Relaxed surfaces of ZrSnTe3 (Fddd)

Miller indices refer to the conventional cell with roughly a = 8.7 Å, b = 12.3 Å, c = 25.6 Å. A slab's termination, or an adsorbate's site, needn't be the most stable one. Unless it was free, the lattice is the bulk crystal's, which may come from another functional.

A (111) slab (8 Sn, 24 Te and 8 Zr atoms), relaxed in r2SCAN:
40
Lattice="7.5318 0 0 -2.5121 13.2863 0 0 0 29.3121" pbc="T T F"
Te 3.486 5.143 7.621
Te 3.29 8.775 8.71
Sn 4.395 2.746 8.795
Te -0.765 11.037 9.234
Te 3.036 12.729 9.696
Zr 3.974 6.232 10.101
Sn 0.722 8.706 10.274
Te 2.038 1.738 10.368
Zr 4.317 10.339 10.84
Te 5.53 4.04 11.144
Zr 0.63 12.444 11.321
Te 1.737 5.655 11.622
Sn 6.867 0.94 11.887
Te 5.491 7.919 11.971
Te 1.914 10.098 12.553
Zr 3.119 3.198 12.674
Te -1.774 11.878 12.982
Te 4.358 0.767 13.566
Sn 3.165 7.233 13.81
Te 0.759 2.88 14.333
Te 4.27 4.712 14.979
Sn 1.864 0.359 15.502
Te 0.671 6.825 15.746
Te 4.291 9 16.33
Zr 1.91 4.394 16.638
Te 0.602 10.78 16.759
Te 4.558 12.959 17.341
Sn 5.694 6.652 17.425
Te 3.292 1.937 17.69
Zr 1.887 8.434 17.991
Te -0.501 3.551 18.168
Zr -1.801 10.539 18.472
Te 2.991 5.853 18.944
Sn 1.794 12.172 19.038
Zr 1.055 1.36 19.211
Te -0.52 8.149 19.616
Te 3.282 9.841 20.078
Sn 0.633 4.846 20.517
Te -0.773 12.103 20.602
Te 1.543 2.449 21.691

A (101) slab (12 Sn, 36 Te and 12 Zr atoms), relaxed in r2SCAN:
60
Lattice="12.2976 0 0 0 13.5217 0 0 0 30.0021" pbc="T T F"
Te 7.947 5.924 7.745
Te 4.351 12.685 7.745
Te 4.79 2.778 8.887
Te 7.507 9.539 8.887
Sn 7.703 3.379 9.004
Sn 4.594 10.14 9.004
Zr 5.205 0.114 10.149
Te 4.336 6.704 10.101
Zr 7.092 6.875 10.149
Te 7.962 13.464 10.101
Zr 4.552 4.024 11.428
Zr 7.745 10.785 11.428
Te 1.617 4.188 11.557
Te 10.681 10.949 11.557
Te 7.485 4.456 11.694
Te 4.812 11.217 11.694
Te 4.692 1.479 12.742
Te 7.606 8.24 12.742
Sn 7.819 1.161 12.909
Sn 4.479 7.922 12.909
Sn 1.62 1.631 12.99
Sn 10.677 8.392 12.99
Te 10.836 1.261 13.098
Te 1.462 8.022 13.098
Te 4.441 5.268 14.205
Te 7.857 12.028 14.205
Te 10.828 5.169 14.332
Zr 1.528 5.344 14.257
Te 1.47 11.93 14.332
Zr 10.77 12.105 14.257
Zr 10.77 2.581 15.745
Te 1.47 2.756 15.67
Zr 1.528 9.341 15.745
Te 10.828 9.516 15.67
Te 7.857 2.657 15.797
Te 4.441 9.418 15.797
Te 1.462 6.664 16.904
Te 10.836 13.425 16.904
Sn 10.677 6.293 17.012
Sn 1.62 13.054 17.012
Sn 7.819 0.003 17.093
Sn 4.479 6.763 17.093
Te 7.606 6.445 17.26
Te 4.692 13.206 17.26
Te 4.812 3.469 18.308
Te 7.485 10.229 18.308
Te 10.681 3.737 18.445
Te 1.617 10.497 18.445
Zr 7.745 3.9 18.575
Zr 4.552 10.661 18.575
Zr 5.205 1.049 19.853
Te 7.962 1.221 19.901
Zr 7.092 7.81 19.853
Te 4.336 7.982 19.901
Sn 4.594 4.546 20.998
Sn 7.703 11.307 20.998
Te 7.507 5.146 21.115
Te 4.79 11.907 21.115
Te 4.351 2 22.258
Te 7.947 8.761 22.258

A (110) slab (12 Sn, 36 Te and 12 Zr atoms), relaxed in r2SCAN:
60
Lattice="7.5318 0 0 0 25.6059 0 0 0 25.8031" pbc="T T F"
Te 3.558 5.759 7.5
Te 6.709 11.939 7.451
Te 2.943 13.667 7.451
Te 7.324 19.847 7.5
Te 3.243 9.55 7.567
Te 7.009 16.056 7.567
Sn 0.625 9.965 9.065
Zr 4.268 11.697 9.137
Zr 0.502 13.909 9.137
Sn 4.391 15.641 9.065
Sn 4.329 3.774 9.303
Sn 0.563 21.831 9.303
Zr 3.982 7.561 9.577
Zr 0.216 18.045 9.577
Te 5.505 9.644 10.87
Te 1.869 11.875 10.885
Te 5.635 13.731 10.885
Te 1.739 15.962 10.87
Te 5.56 0.914 11.205
Te 2.019 3.222 11.22
Te 5.511 5.629 11.205
Te 1.769 7.409 11.238
Te 5.535 18.197 11.238
Te 1.745 19.977 11.205
Te 5.785 22.384 11.22
Te 1.794 24.692 11.205
Zr 3.141 1.008 12.902
Sn 6.907 2.953 12.902
Zr 3.141 5.345 12.902
Sn 3.141 9.61 12.902
Sn 6.907 15.996 12.902
Zr 6.907 20.261 12.902
Sn 3.141 22.653 12.902
Zr 6.907 24.598 12.902
Te 0.722 0.914 14.598
Te 4.263 3.222 14.583
Te 0.772 5.629 14.598
Te 4.514 7.409 14.565
Te 0.748 18.197 14.565
Te 4.538 19.977 14.598
Te 0.497 22.384 14.583
Te 4.488 24.692 14.598
Te 0.778 9.644 14.934
Te 4.414 11.875 14.918
Te 0.648 13.731 14.918
Te 4.544 15.962 14.934
Zr 2.301 7.561 16.226
Zr 6.067 18.045 16.226
Sn 1.954 3.774 16.5
Sn 5.72 21.831 16.5
Sn 5.657 9.965 16.738
Zr 2.015 11.697 16.666
Zr 5.781 13.909 16.666
Sn 1.891 15.641 16.738
Te 3.039 9.55 18.236
Te 6.805 16.056 18.236
Te 2.724 5.759 18.303
Te 6.49 19.847 18.303
Te 7.105 11.939 18.352
Te 3.34 13.667 18.352

A (011) slab (8 Sn, 24 Te and 8 Zr atoms), relaxed in r2SCAN:
40
Lattice="8.6997 0 0 0 14.2029 0 0 0 25.8465" pbc="T T F"
Sn 2.797 3.231 7.502
Sn 1.553 10.332 7.502
Te 4.896 5.086 7.954
Te 8.154 12.187 7.954
Te 0.737 4.899 8.645
Te 3.612 12.001 8.645
Zr 3.057 6.316 9.571
Zr 1.293 13.418 9.571
Te 3.136 1.502 9.935
Te 1.214 8.603 9.935
Te 7.811 1.246 10.091
Te 5.239 8.348 10.091
Zr 1.001 3.134 11.025
Zr 3.349 10.235 11.025
Te 3.201 4.996 12.003
Te 1.149 12.097 12.003
Te 7.525 4.938 12.115
Te 5.524 12.04 12.115
Sn 7.763 0.264 12.882
Sn 5.287 7.366 12.882
Sn 0.937 6.846 12.965
Sn 3.413 13.947 12.965
Te 1.174 2.172 13.731
Te 3.176 9.273 13.731
Te 5.498 2.114 13.843
Te 7.551 9.216 13.843
Zr 7.699 3.976 14.821
Zr 5.351 11.078 14.821
Te 0.889 5.864 15.756
Te 3.461 12.965 15.756
Te 5.564 5.608 15.912
Te 7.486 12.71 15.912
Zr 5.643 0.794 16.276
Zr 7.406 7.895 16.276
Te 7.962 2.211 17.201
Te 5.087 9.312 17.201
Te 3.804 2.024 17.892
Te 0.546 9.126 17.892
Sn 5.903 3.88 18.344
Sn 7.147 10.981 18.344
